Relaxed point defects in ZnSiN2 (Pna21)

Each is one defect in a periodic cell, named by the atoms that it adds and removes. Nearby atoms may have rearranged, and its site needn't be the most stable one. Unless it was free, the lattice is the bulk crystal's, which may come from another functional.

Ga in place of one Zn atom (GaN32Si16Zn15, charge +1), loosely relaxed in r2SCAN:
64
Lattice="-5.2347 -6.2536 5.0218 5.2347 -6.2536 5.0218 -5.2347 6.2536 5.0218" pbc="T T T"
N 0.564 -2.171 2.031
N -2.055 -0.954 2.045
Si -0.38 -0.781 2.512
N -0.288 -0.616 4.247
N -2.964 -2.509 4.27
N -3.177 -5.299 4.545
N -0.566 -4.072 4.542
N -3.182 0.953 4.545
N 2.068 -5.288 4.55
Si -4.84 -5.468 5.032
Si 0.39 -5.466 5.02
Si -2.227 -3.921 5.032
Si 2.991 -3.889 5.034
Ga -4.776 -2.344 5.006
Zn 0.439 -2.342 5.024
Zn -2.155 -0.754 5.021
Si -4.845 0.786 5.031
Si -2.24 2.351 5.024
Zn -4.803 3.911 5.013
N -4.947 -5.631 6.76
N 0.291 -5.64 6.758
N -2.328 -3.745 6.757
N 2.911 -3.735 6.764
N -4.941 0.62 6.758
N -2.33 2.513 6.76
N -4.669 -2.171 6.981
N 0.56 -8.433 7.065
N -2.049 -7.201 7.062
N 0.562 -2.17 7.062
N -7.287 -0.949 7.055
N -2.053 -0.947 7.054
Si -3.001 -8.594 7.533
Si 2.233 -8.597 7.52
Si -0.381 -7.037 7.52
Zn -3.054 -5.474 7.531
Zn 2.183 -5.471 7.528
Zn -0.43 -3.903 7.527
Si -2.983 -2.343 7.527
Si -5.623 -0.766 7.529
Si -0.381 -0.774 7.536
Zn -3.05 0.784 7.532
Zn -5.667 2.356 7.523
Zn -5.684 -3.92 7.55
N -2.901 -8.752 9.27
N -0.256 -6.929 9.292
N -8.145 -2.504 9.273
N -2.916 -2.509 9.258
N -5.507 -0.618 9.259
N -0.298 -0.589 9.271
N -0.526 -10.261 9.59
N -3.182 -5.301 9.566
N -5.799 -4.074 9.571
N -0.569 -4.097 9.561
Zn -2.206 -7.018 10.044
Si -4.853 -5.47 10.045
Si -2.239 -3.907 10.042
Zn -4.801 -2.35 10.039
Zn -7.408 -0.781 10.038
Zn -2.184 -0.777 10.043
N -4.944 -5.632 11.78
N -2.328 -3.739 11.78
Zn -3.054 -5.472 12.547
Zn -5.681 -3.912 12.523
Si -3.002 -8.593 12.562

Ga in place of one Zn atom (GaN32Si16Zn15, charge -1), relaxed in r2SCAN:
64
Lattice="-5.2347 -6.2536 5.0218 5.2347 -6.2536 5.0218 -5.2347 6.2536 5.0218" pbc="T T T"
N 0.563 -2.161 2.039
N -2.049 -0.918 2.009
Si -0.381 -0.758 2.496
N -2.822 -2.441 4.217
N -0.271 -0.59 4.227
N -3.222 -5.251 4.54
N 1.942 -5.32 4.544
N -3.17 0.967 4.54
N -0.6 -4.047 4.562
Si -4.902 -5.519 4.972
Si 2.958 -3.967 4.969
Si -2.273 -3.857 5.029
Zn 0.438 -2.334 4.992
Zn -2.16 -0.745 5.031
Si -4.844 0.821 5.032
Si -2.213 2.358 4.998
Zn -4.753 3.869 5.031
Si 0.309 -5.446 5.05
Ga -4.901 -2.403 5.069
N -4.951 -5.623 6.723
N 2.92 -3.75 6.714
N -2.337 2.537 6.721
N 0.27 -5.598 6.774
N -2.347 -3.697 6.771
N -4.946 0.651 6.771
N 0.588 -2.181 7.018
N 0.561 -8.4 7.064
N -2.067 -7.185 7.055
N -7.276 -0.937 7.053
N -2.021 -0.925 7.07
N -4.624 -2.076 7.317
Si -2.998 -8.587 7.523
Si 2.247 -8.563 7.526
Si -0.392 -6.997 7.536
Zn 2.173 -5.456 7.515
Zn -3.068 -5.443 7.518
Zn -0.447 -3.877 7.544
Zn -5.636 -3.848 7.458
Si -0.345 -0.789 7.528
Zn -3.035 0.803 7.545
Si -2.97 -2.296 7.601
Si -5.62 -0.727 7.594
Zn -5.682 2.375 7.552
N -2.907 -8.776 9.25
N -0.312 -6.754 9.236
N -8.115 -2.512 9.233
N -0.803 -10.708 9.321
N -2.851 -2.486 9.323
N -0.219 -0.736 9.262
N -5.625 -0.568 9.326
N -3.156 -5.284 9.561
N -5.776 -4.067 9.551
N -0.547 -4.044 9.586
Zn -2.15 -7.048 10.034
Si -4.828 -5.457 10.029
Zn -4.785 -2.306 10
Zn -7.483 -0.755 10.046
Zn -2.154 -0.727 10.017
Si -2.213 -3.894 10.066
N -4.915 -5.648 11.755
N -2.332 -3.731 11.793
Si -2.976 -8.601 12.521
Zn -5.666 -3.898 12.498
Zn -3.051 -5.461 12.554

Ga in place of one Zn atom (GaN32Si16Zn15, atomic moments summing to 0.7 μB), loosely relaxed in r2SCAN:
64
Lattice="-5.2347 -6.2536 5.0218 5.2347 -6.2536 5.0218 -5.2347 6.2536 5.0218" pbc="T T T"
N 0.564 -2.164 2.036
N -2.059 -0.947 2.048
Si -0.383 -0.775 2.514
N -0.292 -0.606 4.247
N -2.984 -2.494 4.277
N 2.041 -5.289 4.532
N -0.59 -4.052 4.537
N -3.168 0.972 4.537
N -3.185 -5.294 4.55
Si -4.852 -5.511 5.016
Si 0.371 -5.443 5.004
Si -2.256 -3.896 5.035
Si 3.001 -3.907 5.007
Ga -4.916 -2.327 5.025
Zn 0.443 -2.338 5.009
Zn -2.179 -0.761 5.022
Si -4.84 0.836 5.016
Si -2.22 2.361 5.011
Zn -4.775 3.911 5.023
N 0.292 -5.606 6.73
N 2.918 -3.74 6.744
N -4.941 0.637 6.748
N -2.327 2.525 6.742
N -4.945 -5.636 6.755
N -2.327 -3.731 6.769
N -2.058 -7.191 7.039
N 0.578 -2.171 7.042
N 0.549 -8.408 7.053
N -4.637 -2.15 7.107
N -7.283 -0.935 7.057
N -2.038 -0.941 7.058
Si -2.997 -8.588 7.523
Si 2.215 -8.583 7.539
Si -0.388 -6.994 7.499
Zn -3.053 -5.467 7.535
Zn 2.177 -5.46 7.518
Zn -5.664 -3.898 7.523
Zn -0.429 -3.891 7.533
Si -5.612 -0.757 7.534
Si -0.366 -0.782 7.529
Zn -3.045 0.791 7.521
Zn -5.677 2.366 7.525
Si -2.971 -2.329 7.561
N -0.288 -6.76 9.211
N -2.908 -8.762 9.253
N -8.126 -2.503 9.252
N -2.89 -2.495 9.291
N -0.275 -0.652 9.266
N -5.531 -0.592 9.264
N -0.592 -10.436 9.505
N -3.166 -5.295 9.573
N -5.782 -4.069 9.563
N -0.558 -4.035 9.578
Zn -2.154 -7.04 10.034
Si -4.84 -5.466 10.042
Zn -4.79 -2.328 10.023
Zn -7.416 -0.772 10.026
Zn -2.174 -0.756 10.043
Si -2.23 -3.895 10.06
N -4.934 -5.637 11.773
N -2.341 -3.729 11.795
Si -2.985 -8.592 12.54
Zn -5.674 -3.907 12.519
Zn -3.052 -5.469 12.554
